Computed properties of Cu3Hg3P4 (P-43m)

This crystal was built from Cu3Zn3P4 (P-43m; itself a randomly generated crystal) by replacing Zn by Hg.

Method
Structure relaxed by PBEsol in the program VASP. Relaxed separately: the machine-learned potential PET-OMAD-S.

Computing times, on virtual CPUs of a shared server
Method | k-points | One run
PBEsol (VASP) | 6×6×6 | 2.1 min on 1 CPU
TPSS (VASP) | 6×6×6 | 6.1 min on 2 CPUs
PET-OMAD-S | n/a | under 1 s on 1 CPU
One run is the wall time to compute the 10-atom cell from scratch, at fixed geometry with those k-points, plus any analysis of its bands, orbitals and charges, which differs between methods.

A machine-learned potential finds that this structure, once disturbed, distorts and gains at least 92 meV per atom. The density of states is a broadened average over interpolated bands, and can be 20% or more from the value at the Fermi level itself. The formation energy's elemental references include orthorhombic P.

Structure
The crystal is cubic (P-43m). Its primitive cell in extended XYZ format, in Å:
10
Lattice="5.7204 0 0 0 5.7204 0 0 0 5.7204" pbc="T T T"
P 0.949 0.949 0.949
P 4.771 4.771 0.949
P 4.771 0.949 4.771
P 0.949 4.771 4.771
Cu 2.86 0 0
Cu 0 2.86 0
Cu 0 0 2.86
Hg 2.86 2.86 0
Hg 2.86 0 2.86
Hg 0 2.86 2.86

Properties
Property | Method and value
Formation energy (eV/atom) | PBEsol gives 0.223, PET-OMAD-S gives 0.205
Volume per atom (Å³) | PBEsol gives 18.72, PET-OMAD-S gives 18.83
Density of states at E_F (states/eV per atom) | PBEsol gives 0.63

It has no band gap in PBEsol.

Stability
At 0 K, PET-OMAD-S finds it unstable, with imaginary vibration at the zone centre (down to 85i cm⁻¹). In PBEsol it is unstable against its elements.